Relaxed structures from a DFT study of atomic Al adsorbed on Al-terminated θ-CuAl2(001)

They can include metastable forms and reference structures, such as a clean host or a free molecule. Learned potentials proposed many of the starting structures, and made any amorphous part.

A slab (Al65Cu24), relaxed in rev-vdW-DF2 with the first 48 atoms held:
89
Lattice="12.0884 0 0 0 12.0884 0 0 0 22.5" pbc="T T F"
Al 3.979 0.957 6
Al 10.023 0.957 6
Al 0.957 2.065 6
Al 7.001 2.065 6
Al 5.088 3.979 6
Al 11.132 3.979 6
Al 2.065 5.088 6
Al 8.11 5.088 6
Al 3.979 7.001 6
Al 10.023 7.001 6
Al 0.957 8.11 6
Al 7.001 8.11 6
Al 5.088 10.023 6
Al 11.132 10.023 6
Al 2.065 11.132 6
Al 8.11 11.132 6
Cu 0 0 7.218
Cu 6.044 0 7.218
Cu 3.022 3.022 7.218
Cu 9.066 3.022 7.218
Cu 0 6.044 7.218
Cu 6.044 6.044 7.218
Cu 3.022 9.066 7.218
Cu 9.066 9.066 7.218
Al 2.065 0.957 8.435
Al 8.11 0.957 8.435
Al 5.088 2.065 8.435
Al 11.132 2.065 8.435
Al 0.957 3.979 8.435
Al 7.001 3.979 8.435
Al 3.979 5.088 8.435
Al 10.023 5.088 8.435
Al 2.065 7.001 8.435
Al 8.11 7.001 8.435
Al 5.088 8.11 8.435
Al 11.132 8.11 8.435
Al 0.957 10.023 8.435
Al 7.001 10.023 8.435
Al 3.979 11.132 8.435
Al 10.023 11.132 8.435
Cu 0 0 9.653
Cu 6.044 0 9.653
Cu 3.022 3.022 9.653
Cu 9.066 3.022 9.653
Cu 0 6.044 9.653
Cu 6.044 6.044 9.653
Cu 3.022 9.066 9.653
Cu 9.066 9.066 9.653
Al 3.972 0.939 10.822
Al 10.016 0.939 10.804
Al 0.939 2.071 10.822
Al 6.998 2.074 10.815
Al 5.105 3.972 10.823
Al 11.135 3.97 10.815
Al 2.072 5.105 10.822
Al 8.116 5.105 10.804
Al 3.97 6.998 10.815
Al 10.013 7 10.835
Al 0.94 8.116 10.804
Al 7.001 8.12 10.835
Al 5.105 10.017 10.804
Al 11.132 10.013 10.835
Al 2.074 11.134 10.815
Al 8.12 11.132 10.835
Cu 9.066 9.066 12.043
Cu 3.022 3.022 12.132
Cu 9.066 3.022 12.111
Cu 12.066 6.047 12.136
Cu 6.047 6.066 12.136
Cu 3.023 9.066 12.111
Cu 6.066 12.085 12.135
Cu 12.085 12.066 12.136
Al 2.123 0.892 13.088
Al 8.191 0.915 13.069
Al 5.153 2.123 13.088
Al 11.13 2.056 13.117
Al 0.891 3.92 13.087
Al 7.002 3.987 13.117
Al 9.941 5.131 13.069
Al 3.921 5.153 13.088
Al 2.056 7.003 13.117
Al 5.131 8.192 13.069
Al 0.915 9.941 13.069
Al 3.987 11.131 13.116
Al 8.08 7.023 13.266
Al 11.111 8.082 13.264
Al 7.024 10.052 13.265
Al 10.049 11.111 13.262
Al 9.069 9.068 14.728

A slab (Al65Cu24), relaxed in rev-vdW-DF2 with the first 48 atoms held:
89
Lattice="12.0884 0 0 0 12.0884 0 0 0 22.5" pbc="T T F"
Al 3.979 0.957 6
Al 10.023 0.957 6
Al 0.957 2.065 6
Al 7.001 2.065 6
Al 5.088 3.979 6
Al 11.132 3.979 6
Al 2.065 5.088 6
Al 8.11 5.088 6
Al 3.979 7.001 6
Al 10.023 7.001 6
Al 0.957 8.11 6
Al 7.001 8.11 6
Al 5.088 10.023 6
Al 11.132 10.023 6
Al 2.065 11.132 6
Al 8.11 11.132 6
Cu 0 0 7.218
Cu 6.044 0 7.218
Cu 3.022 3.022 7.218
Cu 9.066 3.022 7.218
Cu 0 6.044 7.218
Cu 6.044 6.044 7.218
Cu 3.022 9.066 7.218
Cu 9.066 9.066 7.218
Al 2.065 0.957 8.435
Al 8.11 0.957 8.435
Al 5.088 2.065 8.435
Al 11.132 2.065 8.435
Al 0.957 3.979 8.435
Al 7.001 3.979 8.435
Al 3.979 5.088 8.435
Al 10.023 5.088 8.435
Al 2.065 7.001 8.435
Al 8.11 7.001 8.435
Al 5.088 8.11 8.435
Al 11.132 8.11 8.435
Al 0.957 10.023 8.435
Al 7.001 10.023 8.435
Al 3.979 11.132 8.435
Al 10.023 11.132 8.435
Cu 0 0 9.653
Cu 6.044 0 9.653
Cu 3.022 3.022 9.653
Cu 9.066 3.022 9.653
Cu 0 6.044 9.653
Cu 6.044 6.044 9.653
Cu 3.022 9.066 9.653
Cu 9.066 9.066 9.653
Al 3.96 0.949 10.835
Al 9.976 0.914 10.793
Al 0.962 2.06 10.801
Al 6.984 2.071 10.797
Al 5.108 3.967 10.801
Al 11.159 3.951 10.814
Al 2.108 5.134 10.793
Al 8.127 5.092 10.819
Al 4.014 7.048 10.829
Al 10.018 6.983 10.819
Al 0.951 8.126 10.797
Al 6.973 8.137 10.846
Al 11.143 10.003 10.8
Al 8.062 11.097 10.829
Al 2.073 11.15 10.835
Al 5.096 10.014 10.926
Cu 9.084 3 12.121
Cu 3.035 3.059 12.104
Cu 0.022 6.027 12.121
Cu 6.07 6.033 12.118
Cu 9.077 9.04 12.118
Cu 12.051 12.075 12.104
Cu 3.05 9.117 12.157
Cu 5.994 12.06 12.157
Al 8.103 0.955 13.104
Al 5.129 2.122 13.099
Al 11.164 2.083 13.084
Al 0.939 3.946 13.084
Al 7.012 3.94 13.108
Al 3.95 5.103 13.087
Al 10.003 5.108 13.095
Al 2.067 7.007 13.104
Al 8.152 6.958 13.103
Al 11.171 8.098 13.108
Al 0.9 9.981 13.099
Al 10.008 11.161 13.087
Al 1.87 1.152 13.227
Al 3.707 11.403 13.221
Al 4.831 7.723 13.403
Al 7.387 10.28 13.402
Al 5.188 9.923 14.748

A slab (Al65Cu24), relaxed in rev-vdW-DF2 with the first 48 atoms held:
89
Lattice="12.0884 0 0 0 12.0884 0 0 0 22.5" pbc="T T F"
Al 3.979 0.957 6
Al 10.023 0.957 6
Al 0.957 2.065 6
Al 7.001 2.065 6
Al 5.088 3.979 6
Al 11.132 3.979 6
Al 2.065 5.088 6
Al 8.11 5.088 6
Al 3.979 7.001 6
Al 10.023 7.001 6
Al 0.957 8.11 6
Al 7.001 8.11 6
Al 5.088 10.023 6
Al 11.132 10.023 6
Al 2.065 11.132 6
Al 8.11 11.132 6
Cu 0 0 7.218
Cu 6.044 0 7.218
Cu 3.022 3.022 7.218
Cu 9.066 3.022 7.218
Cu 0 6.044 7.218
Cu 6.044 6.044 7.218
Cu 3.022 9.066 7.218
Cu 9.066 9.066 7.218
Al 2.065 0.957 8.435
Al 8.11 0.957 8.435
Al 5.088 2.065 8.435
Al 11.132 2.065 8.435
Al 0.957 3.979 8.435
Al 7.001 3.979 8.435
Al 3.979 5.088 8.435
Al 10.023 5.088 8.435
Al 2.065 7.001 8.435
Al 8.11 7.001 8.435
Al 5.088 8.11 8.435
Al 11.132 8.11 8.435
Al 0.957 10.023 8.435
Al 7.001 10.023 8.435
Al 3.979 11.132 8.435
Al 10.023 11.132 8.435
Cu 0 0 9.653
Cu 6.044 0 9.653
Cu 3.022 3.022 9.653
Cu 9.066 3.022 9.653
Cu 0 6.044 9.653
Cu 6.044 6.044 9.653
Cu 3.022 9.066 9.653
Cu 9.066 9.066 9.653
Al 9.994 0.916 10.797
Al 3.958 0.951 10.813
Al 0.933 2.091 10.812
Al 6.981 2.077 10.812
Al 5.1 3.975 10.808
Al 11.127 3.983 10.798
Al 2.102 5.114 10.797
Al 8.133 5.083 10.813
Al 4.001 7.006 10.803
Al 10.025 6.977 10.809
Al 0.939 8.13 10.809
Al 5.106 9.997 10.816
Al 11.132 10.014 10.807
Al 8.102 11.106 10.811
Al 2.07 11.154 10.814
Al 6.989 8.115 10.906
Cu 6.016 0.02 12.112
Cu 12.07 0.019 12.122
Cu 3.005 3.041 12.122
Cu 9.047 2.971 12.111
Cu 0.047 6.062 12.11
Cu 2.99 9.096 12.109
Cu 6.112 6.073 12.167
Cu 9.035 9 12.163
Al 2.093 0.931 13.094
Al 8.145 0.872 13.08
Al 5.066 2.093 13.114
Al 11.146 2.09 13.087
Al 6.945 3.907 13.085
Al 0.934 3.965 13.089
Al 4.005 5.102 13.121
Al 8.445 6.672 13.131
Al 2.134 6.965 13.079
Al 11.194 8.162 13.086
Al 0.919 10.045 13.113
Al 10.01 11.102 13.125
Al 3.941 11.165 13.109
Al 4.875 8.046 13.209
Al 6.981 10.14 13.154
Al 10.281 4.826 13.27
Al 6.976 8.05 14.788

A slab (Al65Cu24), relaxed in rev-vdW-DF2 with the first 48 atoms held:
89
Lattice="12.0884 0 0 0 12.0884 0 0 0 22.5" pbc="T T F"
Al 3.979 0.957 6
Al 10.023 0.957 6
Al 0.957 2.065 6
Al 7.001 2.065 6
Al 5.088 3.979 6
Al 11.132 3.979 6
Al 2.065 5.088 6
Al 8.11 5.088 6
Al 3.979 7.001 6
Al 10.023 7.001 6
Al 0.957 8.11 6
Al 7.001 8.11 6
Al 5.088 10.023 6
Al 11.132 10.023 6
Al 2.065 11.132 6
Al 8.11 11.132 6
Cu 0 0 7.218
Cu 6.044 0 7.218
Cu 3.022 3.022 7.218
Cu 9.066 3.022 7.218
Cu 0 6.044 7.218
Cu 6.044 6.044 7.218
Cu 3.022 9.066 7.218
Cu 9.066 9.066 7.218
Al 2.065 0.957 8.435
Al 8.11 0.957 8.435
Al 5.088 2.065 8.435
Al 11.132 2.065 8.435
Al 0.957 3.979 8.435
Al 7.001 3.979 8.435
Al 3.979 5.088 8.435
Al 10.023 5.088 8.435
Al 2.065 7.001 8.435
Al 8.11 7.001 8.435
Al 5.088 8.11 8.435
Al 11.132 8.11 8.435
Al 0.957 10.023 8.435
Al 7.001 10.023 8.435
Al 3.979 11.132 8.435
Al 10.023 11.132 8.435
Cu 0 0 9.653
Cu 6.044 0 9.653
Cu 3.022 3.022 9.653
Cu 9.066 3.022 9.653
Cu 0 6.044 9.653
Cu 6.044 6.044 9.653
Cu 3.022 9.066 9.653
Cu 9.066 9.066 9.653
Al 3.983 0.961 10.8
Al 10.011 0.954 10.806
Al 0.916 2.095 10.797
Al 6.977 2.063 10.813
Al 5.085 3.956 10.813
Al 11.105 3.989 10.81
Al 2.079 5.107 10.81
Al 3.976 6.989 10.806
Al 9.999 6.978 10.822
Al 0.952 8.131 10.814
Al 7.011 8.083 10.81
Al 5.117 9.983 10.797
Al 11.153 10.018 10.815
Al 8.129 11.146 10.81
Al 2.09 11.156 10.812
Al 8.118 5.097 10.911
Cu 0.017 0.019 12.123
Cu 2.973 3.04 12.11
Cu 0.025 6.074 12.11
Cu 3.042 9.083 12.123
Cu 9.095 9.092 12.11
Cu 6.062 12.04 12.11
Cu 8.999 3.051 12.163
Cu 6.073 5.977 12.163
Al 2.09 0.941 13.086
Al 8.162 0.891 13.089
Al 11.103 2.081 13.121
Al 6.675 3.653 13.138
Al 0.881 3.945 13.08
Al 3.913 5.14 13.089
Al 2.099 7.02 13.112
Al 5.103 8.082 13.121
Al 11.167 8.146 13.109
Al 6.966 9.949 13.08
Al 0.931 9.997 13.094
Al 3.964 11.156 13.086
Al 10.041 11.166 13.112
Al 10.2 5.053 13.201
Al 8.07 7.183 13.205
Al 4.836 1.813 13.266
Al 8.098 5.078 14.794
